Relaxed structures: BaHf0.5Ge0.5O3/Ca0.5Pb0.5Sn0.5Ti0.5O3 on Ba0.5Pb0.5Sn0.5Ti0.5O3(001)

Each layer is strained to the substrate's lattice, and an alloy is one ordered cell. In a superlattice, the layers' middles were held while the interfaces relaxed.

Bulk Ca0.5Pb0.5Sn0.5Ti0.5O3, strained in its (001) plane, started from a⁻a⁻c⁻ tilts (Ca0.5Pb0.5Sn0.5Ti0.5O3), relaxed in r2SCAN:
{"group": "P-1", "cell": {"a": 5.704, "b": 5.704, "c": 7.766, "alpha": 90.26, "beta": 90.34, "gamma": 90.0}, "sites": [["Ca", "2i", 0.0328, 0.4923, 0.7515], ["O", "2i", 0.0032, 0.9159, 0.7434], ["O", "2i", 0.2177, 0.728, 0.4542], ["O", "2i", 0.2248, 0.7137, 0.0447], ["O", "2i", 0.2602, 0.2279, 0.5383], ["O", "2i", 0.2731, 0.2378, 0.9646], ["O", "2i", 0.4692, 0.5631, 0.7567], ["Pb", "2i", 0.4845, 0.9836, 0.2498], ["Sn", "1a", 0, 0, 0], ["Sn", "1h", 0.5, 0.5, 0.5], ["Ti", "1b", 0, 0, 0.5], ["Ti", "1e", 0.5, 0.5, 0]]}

A superlattice of the two layers (11 Ba, 7 Ca, 5 Ge, 6 Hf, 72 O, 6 Pb, 6 Sn and 7 Ti atoms), relaxed in r2SCAN:
120
Lattice="5.704 0 0 0 5.704 0 -0.1141 -0.1503 47.4" pbc="T T T"
O 4.215 1.435 0.148
O 4.254 4.227 0.097
Ba 2.853 0.007 2.03
Ba 0.007 2.854 2.033
O 2.764 2.867 1.977
O 0.068 5.693 2.106
Ge 0.009 0 4.036
O 4.338 1.374 4.013
O 4.336 4.334 4.02
O 1.375 1.371 4.061
Hf 2.846 2.855 4.051
O 1.372 4.332 4.071
O -0.014 0.003 5.97
Ba 2.855 0.001 6.053
Ba -0.001 2.852 6.053
O 2.86 2.851 6.14
Hf 0.001 0 8.059
O 1.482 1.481 8.058
O 4.224 1.481 8.059
Ge 2.853 2.852 8.059
O 1.481 4.223 8.058
O 4.223 4.223 8.059
O 2.852 2.852 9.995
Ba 2.853 0 10.073
Ba 0.001 2.852 10.073
O 0.001 0 10.152
Ge 0.001 0 12.088
O 1.372 1.371 12.088
O 4.334 1.371 12.088
Hf 2.853 2.852 12.088
O 1.372 4.333 12.088
O 4.334 4.333 12.088
O 0.001 0 14.024
Ba 2.853 0 14.103
Ba 0.001 2.852 14.103
O 2.853 2.852 14.181
Hf 0.002 -0.001 16.118
O 1.474 1.482 16.108
O 4.221 1.481 16.133
Ge 2.844 2.854 16.115
O 1.475 4.224 16.102
O 4.221 4.223 16.129
O 2.808 2.859 18.042
Ba 2.846 0.006 18.14
Ba -0.007 2.852 18.128
O 0.044 -0.014 18.22
O 4.32 1.37 20.066
Hf 2.857 2.868 20.139
O 4.304 4.348 20.112
Ge -0.02 0.01 20.16
O 1.385 1.335 20.243
O 1.377 4.357 20.264
O 5.396 0.036 22.063
Ca 2.931 0.147 22.099
Ba -0.001 2.875 22.122
O 3.021 2.696 22.168
O 1.713 4.444 23.773
O 1.43 1.528 23.955
Sn 0.06 -0.03 24.095
Ti 2.815 2.836 24.1
O 4.153 1.286 24.345
O 4.406 4.128 24.292
O 2.545 3.041 25.988
Ca 2.907 5.514 25.959
O 0.47 -0.063 26.102
Pb 5.581 2.725 26.051
O 4.138 1.225 27.595
O 4.391 4.196 27.704
Ti -0.007 -0.05 27.984
Sn 2.835 2.824 27.985
O 1.28 1.46 28.272
O 1.525 4.427 28.355
O 5.194 -0.003 29.874
Ca 2.778 0.143 29.937
Pb 0.062 2.874 29.927
O 3.18 2.625 29.979
O 1.591 4.366 31.521
O 1.315 1.502 31.593
Sn -0.043 -0.058 31.868
Ti 2.809 2.794 31.868
O 4.303 4.087 32.143
O 4.027 1.222 32.215
Pb 5.559 2.694 33.808
O 2.439 2.959 33.758
Ca 2.845 5.448 33.798
O 0.428 -0.088 33.861
O 4.094 1.164 35.396
O 4.344 4.141 35.454
Ti -0.061 -0.081 35.751
Sn 2.791 2.771 35.751
O 1.239 1.401 36.049
O 1.488 4.379 36.107
O 5.155 -0.074 37.641
Ca 2.737 0.094 37.705
O 3.143 2.583 37.744
Pb 0.024 2.848 37.695
O 1.556 4.317 39.27
O 1.28 1.454 39.355
Sn -0.078 -0.107 39.624
Ti 2.775 2.752 39.622
O 4.266 4.039 39.899
O 3.989 1.174 39.977
O 2.398 2.932 41.51
Ca 2.813 5.403 41.55
Pb 5.526 2.628 41.566
O 0.394 5.56 41.606
O 4.028 1.093 43.161
O 4.337 4.068 43.234
Sn 2.752 2.725 43.489
Ti -0.069 5.561 43.497
O 1.177 1.379 43.765
O 1.479 4.358 43.865
O 5.197 -0.11 45.373
Ca 2.767 0.064 45.438
O 3.044 2.543 45.473
Pb -0.023 2.768 45.461
O 1.351 1.304 47.239
O 1.396 4.134 47.21
Hf 5.584 -0.126 47.39
Ti 2.803 2.732 47.381
